Relaxed structures from a DFT study of SiH2(NEt2)2 adsorbed on bare MgO(100)

They can include metastable forms and reference structures, such as a clean host or a free molecule. Learned potentials proposed many of the starting structures, and made any amorphous part.

A slab (8 C, 22 H, 60 Mg, 2 N, 60 O and 1 Si atoms), relaxed in r2SCAN+rVV10 with the first 40 atoms held:
153
Lattice="13.266 0 0 0 13.266 0 0 0 28" pbc="T T F"
O 4.658 0.65 5
O 11.291 0.65 5
Mg 2.667 1.313 5.04
Mg 9.3 1.313 5.04
O 0.678 1.977 5
O 7.311 1.977 5
Mg 5.321 2.64 5.04
Mg 11.954 2.64 5.04
O 3.332 3.303 5
O 9.965 3.303 5
Mg 1.341 3.966 5.04
Mg 7.974 3.966 5.04
O 5.985 4.63 5
O 12.618 4.63 5
Mg 3.994 5.293 5.04
Mg 10.627 5.293 5.04
O 2.005 5.956 5
O 8.638 5.956 5
Mg 0.014 6.62 5.04
Mg 6.647 6.62 5.04
O 4.658 7.283 5
O 11.291 7.283 5
Mg 2.667 7.946 5.04
Mg 9.3 7.946 5.04
O 0.678 8.61 5
O 7.311 8.61 5
Mg 5.321 9.273 5.04
Mg 11.954 9.273 5.04
O 3.332 9.936 5
O 9.965 9.936 5
Mg 1.341 10.6 5.04
Mg 7.974 10.6 5.04
O 5.985 11.263 5
O 12.618 11.263 5
Mg 3.994 11.926 5.04
Mg 10.627 11.926 5.04
O 2.005 12.589 5
O 8.638 12.589 5
Mg 0.014 13.253 5.04
Mg 6.647 13.253 5.04
Mg 4.659 0.652 7.116
Mg 11.29 0.65 7.114
O 2.671 1.317 7.115
O 9.3 1.314 7.117
Mg 0.678 1.977 7.116
Mg 7.311 1.977 7.117
O 5.322 2.639 7.117
O 11.952 2.638 7.117
Mg 3.332 3.303 7.113
Mg 9.963 3.301 7.116
O 1.338 3.962 7.116
O 7.973 3.965 7.117
Mg 5.986 4.628 7.116
Mg 12.616 4.627 7.12
O 3.999 5.292 7.114
O 10.625 5.287 7.115
Mg 1.999 5.96 7.134
Mg 8.637 5.955 7.114
O 6.65 6.618 7.116
Mg 4.661 7.282 7.116
Mg 11.296 7.283 7.133
O 9.297 7.949 7.114
O 2.655 7.951 7.146
Mg 0.679 8.611 7.114
Mg 7.31 8.61 7.115
O 5.324 9.271 7.115
O 11.968 9.269 7.148
Mg 3.323 9.938 7.138
Mg 9.961 9.939 7.117
O 7.972 10.602 7.116
Mg 5.985 11.264 7.114
Mg 12.625 11.259 7.138
O 3.998 11.931 7.115
O 10.624 11.927 7.116
Mg 2.006 12.59 7.122
Mg 8.636 12.591 7.117
O 0.016 13.257 7.117
O 6.649 13.254 7.117
O 0.017 6.632 7.152
O 1.337 10.587 7.157
Mg 0.002 0.007 9.193
O 4.668 0.652 9.238
O 11.285 0.659 9.238
Mg 2.676 1.319 9.193
Mg 9.297 1.318 9.198
O 0.678 1.978 9.237
O 7.311 1.977 9.239
Mg 5.325 2.636 9.198
Mg 11.948 2.637 9.198
O 3.336 3.296 9.237
O 9.955 3.302 9.238
Mg 1.35 3.95 9.193
Mg 7.968 3.963 9.198
O 5.985 4.623 9.237
O 12.601 4.595 9.241
Mg 4 5.276 9.189
Mg 10.605 5.284 9.191
O 2.013 5.936 9.205
O 8.629 5.952 9.238
Mg 6.649 6.614 9.197
O 4.686 7.271 9.234
O 11.268 7.272 9.206
Mg 9.285 7.94 9.188
O 7.311 8.61 9.236
Mg 5.335 9.28 9.191
O 3.353 9.946 9.217
O 9.936 9.947 9.234
Mg 7.972 10.605 9.197
O 5.994 11.267 9.238
O 12.607 11.285 9.219
Mg 4.017 11.934 9.191
Mg 10.621 11.944 9.191
O 2.025 12.628 9.23
O 8.638 12.597 9.238
Mg 6.654 13.257 9.198
Mg 13.241 6.51 9.296
Mg 2.76 7.914 9.253
Mg 11.862 9.303 9.255
Mg 1.379 10.713 9.326
O 0.683 8.6 9.382
Si 0.676 8.592 11.112
H 2.158 8.108 11.184
H 12.457 9.061 11.16
H 11.331 7.152 11.549
H 1.033 12.892 11.455
H 2.02 6.127 11.688
N 0.141 7.003 11.738
H 3.212 9.761 11.747
N 1.188 10.225 11.69
H 12.534 11.01 11.733
H 0.694 4.99 11.855
C 1.072 5.967 12.199
H 2.852 11.421 12.16
C 12.056 6.852 12.309
C 2.515 10.386 12.304
C 0.177 11.097 12.324
C 0.579 12.565 12.396
H 11.891 5.783 12.495
H 12.967 13.181 12.604
H 1.312 12.763 13.18
H 13.203 10.744 13.337
H 11.877 8.72 13.376
C 11.791 7.651 13.581
C 1.312 5.885 13.702
C 2.573 10.03 13.783
H 2.084 5.139 13.906
H 10.776 7.462 13.941
H 2.234 9.003 13.937
H 1.654 6.843 14.097
H 0.416 5.589 14.249
H 3.597 10.109 14.154
H 12.487 7.404 14.382
H 1.948 10.684 14.394

A slab (60 Mg and 60 O atoms), relaxed in r2SCAN+rVV10 with the first 40 atoms held:
120
Lattice="13.266 0 0 0 13.266 0 0 0 21" pbc="T T F"
O 4.658 0.65 5
O 11.291 0.65 5
Mg 2.667 1.313 5.04
Mg 9.3 1.313 5.04
O 0.678 1.977 5
O 7.311 1.977 5
Mg 5.321 2.64 5.04
Mg 11.954 2.64 5.04
O 3.332 3.303 5
O 9.965 3.303 5
Mg 1.341 3.966 5.04
Mg 7.974 3.966 5.04
O 5.985 4.63 5
O 12.618 4.63 5
Mg 3.994 5.293 5.04
Mg 10.627 5.293 5.04
O 2.005 5.956 5
O 8.638 5.956 5
Mg 0.014 6.62 5.04
Mg 6.647 6.62 5.04
O 4.658 7.283 5
O 11.291 7.283 5
Mg 2.667 7.946 5.04
Mg 9.3 7.946 5.04
O 0.678 8.61 5
O 7.311 8.61 5
Mg 5.321 9.273 5.04
Mg 11.954 9.273 5.04
O 3.332 9.936 5
O 9.965 9.936 5
Mg 1.341 10.6 5.04
Mg 7.974 10.6 5.04
O 5.985 11.263 5
O 12.618 11.263 5
Mg 3.994 11.926 5.04
Mg 10.627 11.926 5.04
O 2.005 12.589 5
O 8.638 12.589 5
Mg 0.014 13.253 5.04
Mg 6.647 13.253 5.04
Mg 4.657 0.65 7.121
Mg 11.291 0.65 7.121
O 2.668 1.313 7.121
O 9.301 1.313 7.121
Mg 0.678 1.977 7.121
Mg 7.311 1.977 7.122
O 5.321 2.64 7.122
O 11.954 2.64 7.121
Mg 3.331 3.303 7.121
Mg 9.964 3.303 7.121
O 1.341 3.966 7.121
O 7.974 3.966 7.122
Mg 5.984 4.63 7.121
Mg 12.617 4.63 7.121
O 3.995 5.293 7.121
O 10.628 5.293 7.121
Mg 2.005 5.956 7.121
Mg 8.638 5.956 7.121
O 0.015 6.62 7.121
O 6.648 6.62 7.121
Mg 4.658 7.283 7.121
Mg 11.291 7.283 7.121
O 2.668 7.946 7.121
O 9.301 7.946 7.121
Mg 0.678 8.61 7.121
Mg 7.311 8.61 7.121
O 5.321 9.273 7.121
O 11.954 9.273 7.121
Mg 3.331 9.936 7.121
Mg 9.964 9.936 7.121
O 1.341 10.6 7.121
O 7.975 10.6 7.121
Mg 5.984 11.263 7.121
Mg 12.617 11.263 7.121
O 3.994 11.926 7.121
O 10.627 11.926 7.121
Mg 2.005 12.589 7.121
Mg 8.638 12.589 7.122
O 0.015 13.253 7.121
O 6.648 13.253 7.122
O 4.658 0.65 9.243
O 11.291 0.65 9.243
Mg 2.668 1.313 9.202
Mg 9.301 1.313 9.203
O 0.678 1.977 9.242
O 7.311 1.977 9.244
Mg 5.321 2.64 9.203
Mg 11.954 2.64 9.202
O 3.331 3.303 9.243
O 9.964 3.303 9.243
Mg 1.341 3.967 9.202
Mg 7.974 3.967 9.203
O 5.984 4.63 9.243
O 12.617 4.63 9.242
Mg 3.994 5.293 9.202
Mg 10.628 5.293 9.202
O 2.004 5.957 9.242
O 8.638 5.957 9.243
Mg 0.015 6.62 9.202
Mg 6.648 6.62 9.202
O 4.658 7.283 9.242
O 11.291 7.283 9.242
Mg 2.668 7.946 9.202
Mg 9.301 7.946 9.202
O 0.678 8.61 9.242
O 7.311 8.61 9.242
Mg 5.321 9.273 9.202
Mg 11.954 9.273 9.202
O 3.331 9.936 9.242
O 9.964 9.936 9.242
Mg 1.341 10.599 9.202
Mg 7.974 10.6 9.203
O 5.984 11.262 9.243
O 12.617 11.263 9.242
Mg 3.994 11.926 9.202
Mg 10.628 11.926 9.202
O 2.005 12.589 9.242
O 8.638 12.589 9.243
Mg 0.015 13.253 9.202
Mg 6.648 13.253 9.203

The free adsorbate (8 C, 22 H, 2 N and 1 Si atoms), relaxed in r2SCAN+rVV10:
33
pbc="F F F"
Si -0.07 -0.072 -1.34
H 1.024 -0.535 -2.238
H -1.239 0.391 -2.142
C -0.059 -1.583 2.023
C 0.126 -2.025 0.576
N -0.732 -1.309 -0.361
C -2.094 -1.806 -0.481
C -2.225 -3.037 -1.372
H 0.214 -0.533 2.134
H -1.096 -1.7 2.343
H 0.567 -2.175 2.695
H 1.17 -1.867 0.285
H -0.05 -3.104 0.489
H -2.485 -2.031 0.519
H -2.72 -1.005 -0.882
H -1.599 -3.856 -1.015
H -1.919 -2.8 -2.392
H -3.258 -3.392 -1.396
C 2.924 1.597 0.573
C 2.016 1.665 -0.65
N 0.674 1.159 -0.406
C -0.139 1.901 0.55
C -0.492 3.315 0.103
H 2.978 0.576 0.954
H 2.57 2.241 1.379
H 3.933 1.923 0.313
H 1.986 2.698 -1.022
H 2.451 1.067 -1.454
H -1.059 1.33 0.712
H 0.36 1.938 1.526
H 0.397 3.94 0.006
H -1 3.297 -0.863
H -1.151 3.792 0.831
